Relaxed surfaces of BeGe20Si10N40 (Pm)

Miller indices refer to the conventional cell with roughly a = 7.9 Å, b = 15.0 Å, c = 7.9 Å, beta = 119.6°. A slab's termination, or an adsorbate's site, needn't be the most stable one. Unless it was free, the lattice is the bulk crystal's, which may come from another functional.

A (100) slab (2 Be, 40 Ge, 80 N and 20 Si atoms), relaxed in r2SCAN with the first 56 atoms held:
142
Lattice="7.9146 0 0 0 15.0039 0 0 0 27.6279" pbc="T T F"
Si 2.327 1.496 11.446
Si 2.331 4.489 11.401
Si 2.337 7.502 11.4
Si 2.331 10.515 11.401
Si 2.327 13.508 11.446
N 1.537 5.997 11.838
N 1.537 9.007 11.838
N 1.526 2.994 11.866
N 1.526 12.01 11.866
N 1.547 0 11.964
N 3.939 1.523 12.019
N 6.864 1.482 12.044
N 3.939 13.48 12.019
N 6.864 13.522 12.044
N 3.932 4.494 12.063
N 6.863 4.496 12.051
N 3.936 7.502 12.063
N 6.868 7.502 12.051
N 3.932 10.51 12.063
N 6.863 10.508 12.051
Ge 7.734 2.991 12.594
Ge 7.753 5.998 12.579
Ge 7.753 9.006 12.579
Ge 7.734 12.013 12.594
Ge 7.705 0 12.722
Ge 4.214 1.494 13.814
Ge 4.214 13.51 13.814
Ge 4.211 4.493 13.883
Ge 4.212 7.502 13.882
Ge 4.211 10.511 13.883
N 5.089 0 14.345
N 0.099 2.978 14.411
N 5.092 2.98 14.399
N 0.109 5.993 14.397
N 5.091 5.996 14.414
N 0.109 9.01 14.397
N 5.091 9.008 14.414
N 0.099 12.026 14.411
N 5.092 12.024 14.399
N 0.135 0 14.466
N 2.539 1.513 14.615
N 2.504 4.498 14.605
N 2.505 7.502 14.608
N 2.504 10.506 14.605
N 2.539 13.491 14.615
Si 1.733 0 14.976
Si 1.708 2.998 15.044
Si 1.708 6 15.05
Si 1.708 9.004 15.05
Si 1.708 12.006 15.044
Ge 6.549 2.897 15.519
Ge 6.569 5.975 15.516
Ge 6.569 9.029 15.516
Ge 6.549 12.107 15.519
Be 7.397 0 15.952
Ge 4.848 0 16.289
N 3.911 8.861 7.445
N 3.987 5.535 7.513
N 3.93 12.218 7.48
N 4.156 2.248 7.605
N 1.256 2.996 7.561
Ge 0.251 4.419 7.624
N 1.061 6.002 7.643
N 1.283 14.953 7.593
N 6.402 4.405 7.744
N 6.272 7.442 7.703
Ge 0.107 7.484 7.747
N 0.978 9.015 7.729
N 6.246 10.51 7.687
N 1.008 12.024 7.714
Ge 0.197 13.606 7.675
N 6.326 13.576 7.723
N 4.083 0.723 7.8
Ge 0.081 10.544 7.772
N 6.69 1.489 8.01
Si 5.388 8.981 8.13
Si 5.411 12.07 8.139
Si 5.457 5.89 8.161
Si 5.599 0.109 8.265
Ge 0.576 1.434 8.273
Si 5.666 2.865 8.251
Ge 2.729 5.992 8.643
Ge 2.68 9.044 8.65
Be 2.716 0.033 8.714
Ge 2.815 2.973 8.668
Ge 2.695 12.152 8.711
N 2.152 1.493 9.632
N 2.495 4.487 9.688
N 2.461 7.499 9.671
N 2.469 10.545 9.681
N 2.536 13.632 9.728
N 5.51 5.994 9.913
N 5.5 8.997 9.893
N 5.54 11.99 9.896
N 5.457 3.007 9.961
N 5.581 14.971 9.978
Ge 5.402 7.506 10.942
Ge 5.397 10.504 10.937
Ge 5.407 13.473 10.946
Ge 5.424 1.471 10.962
Ge 5.391 4.51 10.972
N 6.455 4.446 16.541
N 6.482 7.501 16.543
N 6.458 10.557 16.543
N 6.457 1.355 16.578
N 6.456 13.651 16.578
N 1.299 0.001 16.716
N 1.581 2.981 16.78
N 1.611 5.996 16.774
N 1.613 9.007 16.775
N 1.583 12.022 16.782
Ge 1.474 1.481 17.824
Ge 1.338 4.496 17.816
Ge 1.34 7.502 17.811
Ge 1.338 10.508 17.817
Ge 1.474 13.523 17.822
Si 6.477 1.483 18.332
Si 6.543 4.476 18.3
Si 6.563 7.502 18.302
Si 6.544 10.528 18.3
Si 6.477 13.522 18.331
Ge 3.888 2.94 18.728
Ge 3.931 5.992 18.675
N 5.672 5.994 18.721
Ge 3.93 9.012 18.674
N 5.671 9.01 18.72
Ge 3.888 12.064 18.727
N 3.056 1.417 18.802
N 5.644 2.987 18.763
N 3.024 4.49 18.759
N 3.025 7.502 18.772
N 3.024 10.515 18.761
N 5.644 12.017 18.763
N 3.058 13.588 18.798
N 5.758 0.001 19.01
N 0.111 1.426 18.992
N 0.094 4.411 19.007
N 0.11 7.501 19.019
N 0.094 10.592 19.009
N 0.111 13.579 18.991
Ge 3.891 0 19.918
Ge 7.775 -0.001 20.299

A (10-1) slab (2 Be, 40 Ge, 80 N and 20 Si atoms), relaxed in r2SCAN with the first 56 atoms held:
142
Lattice="7.9647 0 0 0 15.0039 0 0 0 27.0485" pbc="T T F"
Ge 6.27 2.991 11.284
Ge 6.267 5.998 11.261
Ge 6.267 9.006 11.261
Ge 6.27 12.013 11.284
Ge 6.366 0 11.375
N 5.355 1.482 11.755
N 5.361 4.496 11.759
N 5.363 7.502 11.755
N 5.361 10.508 11.759
N 5.355 13.522 11.755
N 2.784 2.997 11.909
N 0.006 5.993 11.949
N 2.789 5.999 11.914
N 0.006 9.01 11.949
N 2.789 9.005 11.914
N 2.784 12.007 11.909
N 0.079 0 11.962
N 0.013 2.978 11.965
N 0.013 12.026 11.965
N 2.625 0 12.088
Ge 3.657 1.498 12.449
Ge 3.657 13.506 12.449
Ge 3.662 4.498 12.473
Ge 3.664 7.502 12.468
Ge 3.662 10.506 12.473
Be 1.028 0 13.278
Ge 0.225 2.897 13.789
Ge 0.233 5.975 13.771
Ge 0.233 9.029 13.771
Ge 0.225 12.107 13.789
N 3.85 1.523 14.263
N 1.089 4.446 14.329
N 3.884 4.494 14.292
N 1.097 7.502 14.316
N 3.886 7.502 14.288
N 3.884 10.51 14.292
N 1.089 10.558 14.329
N 3.85 13.48 14.263
N 1.071 1.348 14.396
N 1.071 13.656 14.396
N 6.437 0 14.452
N 6.485 2.98 14.476
N 6.498 5.996 14.485
N 6.498 9.008 14.485
N 6.485 12.024 14.476
Ge 5.536 1.494 14.936
Ge 5.536 13.51 14.936
Ge 5.594 4.493 14.974
Ge 5.593 7.502 14.973
Ge 5.594 10.511 14.974
Si 2.501 4.489 15.335
Si 2.504 7.502 15.329
Si 2.501 10.515 15.335
Si 2.538 1.496 15.362
Si 2.538 13.508 15.362
Ge 0.026 0 15.646
N 7.785 1.504 7.368
N 7.819 4.508 7.363
N 7.836 7.502 7.366
N 7.819 10.496 7.363
N 7.785 13.499 7.368
N 5.086 7.502 7.532
N 2.395 0 7.555
N 5.053 1.491 7.62
N 2.414 3.007 7.579
N 5.075 4.488 7.563
N 2.442 6.002 7.64
N 2.442 9.002 7.64
N 5.075 10.516 7.563
N 2.414 11.997 7.579
N 5.053 13.513 7.62
Ge 4.124 0 7.66
Ge 4.144 2.998 7.651
Ge 4.173 6 7.674
Ge 4.173 9.004 7.674
Ge 4.144 12.006 7.651
Ge 1.397 1.507 8.066
Ge 1.413 4.504 8.101
Ge 1.425 7.502 8.115
Ge 1.413 10.499 8.101
Ge 1.397 13.497 8.066
Si 6.627 1.484 8.535
Si 6.634 4.489 8.497
Si 6.636 7.502 8.482
Si 6.634 10.515 8.497
Si 6.627 13.52 8.535
N 6.434 3.001 9.437
N 6.397 6.001 9.408
N 6.397 9.003 9.408
N 6.434 12.003 9.437
N 6.452 0 9.475
N 1.495 1.504 9.948
N 1.495 13.5 9.948
N 1.432 4.497 9.984
N 1.433 7.502 9.993
N 1.432 10.507 9.984
Si 1.346 0 10.845
Si 1.384 2.993 10.899
Si 1.386 5.997 10.907
Si 1.386 9.006 10.907
Si 1.384 12.011 10.899
N 2.451 5.998 16.243
N 2.451 9.006 16.243
N 2.589 0 16.285
N 2.474 2.996 16.254
N 2.474 12.008 16.254
N 5.393 1.499 16.781
N 5.43 4.485 16.81
N 5.389 7.502 16.797
N 5.43 10.519 16.81
N 5.393 13.505 16.781
Si 5.352 0 17.661
Si 5.289 5.991 17.716
Si 5.289 9.013 17.716
Si 5.323 2.967 17.769
Si 5.323 12.037 17.769
Ge 2.501 5.969 18.135
Ge 2.501 9.035 18.135
Ge 2.277 0 18.176
Ge 2.414 2.912 18.156
Ge 2.414 12.092 18.156
Ge 7.725 4.424 18.543
Ge 7.725 10.58 18.543
N 1.347 1.494 18.588
N 1.506 4.49 18.632
N 6.875 6.001 18.553
N 1.552 7.502 18.639
Ge 7.782 7.502 18.567
N 6.875 9.003 18.553
N 1.506 10.514 18.632
N 1.347 13.51 18.588
N 6.83 2.955 18.668
N 6.83 12.049 18.668
N 3.999 0 18.782
N 4.043 2.961 18.851
N 4.092 5.984 18.869
N 4.092 9.02 18.869
N 4.043 12.043 18.851
N 6.52 0 19.047
Ge 7.719 1.537 19.722
Ge 7.719 13.467 19.722
Be 5.104 0 19.808

A (001) slab (2 Be, 40 Ge, 80 N and 20 Si atoms), relaxed in r2SCAN with the first 66 atoms held:
142
Lattice="7.8819 0 0 0 15.0039 0 0 0 28.0166" pbc="T T F"
N 1.394 0 11.313
N 3.89 1.523 11.283
N 6.84 1.513 11.34
N 3.933 4.494 11.298
N 6.848 4.498 11.305
N 3.931 7.502 11.303
N 6.85 7.502 11.307
N 3.933 10.51 11.298
N 6.848 10.506 11.305
N 3.89 13.48 11.283
N 6.84 13.491 11.34
N 1.32 2.997 11.541
N 1.327 5.999 11.542
N 1.327 9.005 11.542
N 1.32 12.007 11.541
Ge 2.224 1.498 12.025
Ge 2.247 4.498 12.018
Ge 2.244 7.502 12.022
Ge 2.247 10.506 12.018
Ge 2.224 13.506 12.025
Ge 5.318 1.494 12.405
Ge 5.38 4.493 12.437
Ge 5.379 7.502 12.436
Ge 5.38 10.511 12.437
Ge 5.318 13.51 12.405
N 5.351 0 13.428
N 5.396 2.98 13.457
N 5.41 5.996 13.464
N 5.41 9.008 13.464
N 5.396 12.024 13.457
N 2.474 1.482 13.842
N 2.481 4.496 13.846
N 2.479 7.502 13.85
N 2.481 10.508 13.846
N 2.474 13.522 13.842
Ge 7.163 0 14.174
Ge 2.652 0 14.908
Ge 2.526 2.991 14.871
Ge 2.504 5.998 14.88
Ge 2.504 9.006 14.88
Ge 2.526 12.013 14.871
Ge 5.656 2.897 15.276
Ge 5.643 5.975 15.292
Ge 5.643 9.029 15.292
Ge 5.656 12.107 15.276
N 6.604 1.348 15.704
N 6.604 13.656 15.704
N 6.555 4.446 15.754
N 6.548 7.502 15.767
N 6.555 10.558 15.754
N 1.053 2.994 15.999
N 3.97 2.978 16.007
N 1.023 5.997 15.995
N 3.953 5.993 16.009
N 1.023 9.007 15.995
N 3.953 9.01 16.009
N 1.053 12.01 15.999
N 3.97 12.026 16.007
N 1.128 0 16.065
N 4.001 0 16.066
Be 5.616 0 16.228
Si 0.293 1.496 16.49
Si 0.252 4.489 16.472
Si 0.248 7.502 16.477
Si 0.252 10.515 16.472
Si 0.293 13.508 16.49
N 6.547 1.489 6.904
N 6.493 4.49 6.868
N 6.482 7.502 6.857
N 6.493 10.514 6.868
N 6.547 13.515 6.904
Ge 6.418 3.002 7.832
Ge 6.401 6 7.779
Ge 6.401 9.004 7.779
Ge 6.418 12.002 7.832
Ge 6.51 0 7.909
N 2.602 1.401 8.858
Ge 1.696 2.878 8.902
N 2.633 4.465 8.87
N 2.641 7.502 8.877
N 2.633 10.539 8.87
Ge 1.696 12.126 8.902
N 2.602 13.602 8.858
Be 1.684 0 8.972
Ge 1.687 5.971 8.962
Ge 1.687 9.033 8.962
N 0.048 0 9.094
N 5.015 0 9.143
N 4.983 2.984 9.117
N 7.846 3.048 9.146
N 4.988 5.995 9.124
N 7.836 6.021 9.139
N 4.988 9.009 9.124
N 7.836 8.983 9.139
N 4.983 12.019 9.117
N 7.846 11.956 9.146
Si 4.199 1.472 9.552
Si 4.272 4.478 9.582
Si 4.284 7.502 9.588
Si 4.272 10.526 9.582
Si 4.199 13.532 9.552
Si 7.596 0 10.749
Si 7.58 2.986 10.833
Si 7.57 5.994 10.824
Si 7.57 9.01 10.824
Si 7.58 12.018 10.833
Si 3.652 0 17.723
Si 3.649 2.973 17.743
Si 3.582 5.988 17.719
Si 3.582 9.016 17.719
Si 3.649 12.031 17.743
N 5.384 0 18.133
N -0.001 1.582 18.146
N -0.001 13.422 18.146
N 2.889 4.481 18.188
N 0.028 4.554 18.166
N 0.021 7.502 18.17
N 2.876 7.502 18.177
N 0.028 10.45 18.166
N 2.889 10.523 18.188
N 2.926 1.482 18.286
N 2.926 13.522 18.286
Ge 6.182 4.454 18.385
N 5.221 5.991 18.442
Ge 6.176 7.502 18.376
N 5.221 9.013 18.442
Ge 6.182 10.549 18.385
N 5.258 2.962 18.478
N 5.258 12.042 18.478
Ge 6.267 1.438 19.004
Ge 6.267 13.565 19.004
Ge 1.401 1.58 19.387
Ge 1.401 13.423 19.387
Ge 1.461 4.501 19.523
Ge 1.467 7.502 19.525
Ge 1.461 10.503 19.523
N 1.041 0 20.294
N 1.339 2.996 20.446
N 1.387 6.003 20.448
N 1.387 9.001 20.448
N 1.339 12.008 20.446
Ge 7.185 0 21.009
